Relaxed structures from a DFT study of the hcp Ru(0001) / 7 atomic planes of N-terminated rock-salt TiN(111) / CsCl-type RuAl(110) junction

They can include metastable forms and reference structures, such as a clean host or a free molecule. Learned potentials proposed many of the starting structures, and made any amorphous part.

One of the parted halves (30 Al and 30 Ru atoms), relaxed in r2SCAN with the first 24 atoms held:
60
Lattice="5.2905 0 0 0 14.3912 0 0 0 41" pbc="T T F"
Ru 2.044 0.539 31.837
Al 4.69 0.539 31.837
Al 1.163 2.937 31.837
Ru 3.808 2.937 31.837
Ru 0.281 5.336 31.837
Al 2.926 5.336 31.837
Ru 2.044 7.734 31.837
Al 4.69 7.734 31.837
Al 1.163 10.133 31.837
Ru 3.808 10.133 31.837
Ru 0.281 12.531 31.837
Al 2.926 12.531 31.837
Ru 0.281 1.738 33.941
Al 2.926 1.738 33.941
Ru 2.044 4.137 33.941
Al 4.69 4.137 33.941
Al 1.163 6.535 33.941
Ru 3.808 6.535 33.941
Ru 0.281 8.934 33.941
Al 2.926 8.934 33.941
Ru 2.044 11.332 33.941
Al 4.69 11.332 33.941
Al 1.163 13.731 33.941
Ru 3.808 13.731 33.941
Ru 0.28 1.74 25.556
Al 2.926 1.739 25.575
Ru 2.044 4.138 25.557
Al 4.689 4.138 25.576
Al 1.161 6.536 25.576
Ru 3.807 6.537 25.557
Ru 0.278 8.934 25.557
Al 2.923 8.936 25.575
Ru 2.044 11.335 25.556
Al 4.69 11.333 25.576
Al 1.159 13.733 25.575
Ru 3.805 13.731 25.557
Al 4.689 0.54 27.641
Al 1.161 2.938 27.642
Al 2.925 5.337 27.642
Al 4.689 7.735 27.643
Al 1.161 10.134 27.641
Al 2.925 12.532 27.642
Ru 2.043 0.54 27.658
Ru 3.806 2.938 27.658
Ru 0.28 5.337 27.658
Ru 2.043 7.735 27.658
Ru 3.807 10.134 27.658
Ru 0.28 12.533 27.659
Ru 0.281 1.738 29.742
Al 2.926 1.738 29.748
Ru 2.044 4.136 29.742
Al 4.69 4.137 29.748
Al 1.163 6.535 29.748
Ru 3.808 6.535 29.742
Ru 0.281 8.934 29.742
Al 2.927 8.934 29.748
Ru 2.044 11.332 29.741
Al 4.69 11.332 29.748
Al 1.163 13.731 29.748
Ru 3.808 13.731 29.741

One of the parted halves (30 Al and 30 Ru atoms, net moment 6.3 μB), relaxed in r2SCAN with the first 24 atoms held:
60
Lattice="5.2905 0 0 0 14.3912 0 0 0 41" pbc="T T F"
Ru 2.044 0.539 31.837
Al 4.69 0.539 31.837
Al 1.163 2.937 31.837
Ru 3.808 2.937 31.837
Ru 0.281 5.336 31.837
Al 2.926 5.336 31.837
Ru 2.044 7.734 31.837
Al 4.69 7.734 31.837
Al 1.163 10.133 31.837
Ru 3.808 10.133 31.837
Ru 0.281 12.531 31.837
Al 2.926 12.531 31.837
Ru 0.281 1.738 33.941
Al 2.926 1.738 33.941
Ru 2.044 4.137 33.941
Al 4.69 4.137 33.941
Al 1.163 6.535 33.941
Ru 3.808 6.535 33.941
Ru 0.281 8.934 33.941
Al 2.926 8.934 33.941
Ru 2.044 11.332 33.941
Al 4.69 11.332 33.941
Al 1.163 13.731 33.941
Ru 3.808 13.731 33.941
Ru 0.283 1.74 25.554
Al 2.929 1.737 25.568
Ru 2.046 4.137 25.554
Al 4.691 4.137 25.567
Al 1.163 6.535 25.567
Ru 3.808 6.535 25.554
Ru 0.28 8.932 25.554
Al 2.925 8.934 25.567
Ru 2.046 11.334 25.553
Al 4.692 11.331 25.567
Al 1.16 13.732 25.568
Ru 3.806 13.729 25.554
Ru 2.044 0.539 27.65
Al 4.69 0.539 27.646
Al 1.163 2.937 27.647
Ru 3.809 2.938 27.649
Ru 0.282 5.336 27.649
Al 2.927 5.336 27.648
Ru 2.044 7.734 27.649
Al 4.69 7.734 27.648
Al 1.163 10.133 27.646
Ru 3.809 10.133 27.649
Ru 0.28 12.532 27.65
Al 2.926 12.531 27.647
Ru 0.282 1.738 29.742
Al 2.927 1.738 29.744
Ru 2.044 4.136 29.743
Al 4.69 4.137 29.743
Al 1.163 6.535 29.744
Ru 3.809 6.535 29.743
Ru 0.281 8.933 29.742
Al 2.926 8.934 29.743
Ru 2.044 11.332 29.742
Al 4.69 11.332 29.744
Al 1.163 13.731 29.744
Ru 3.808 13.731 29.742
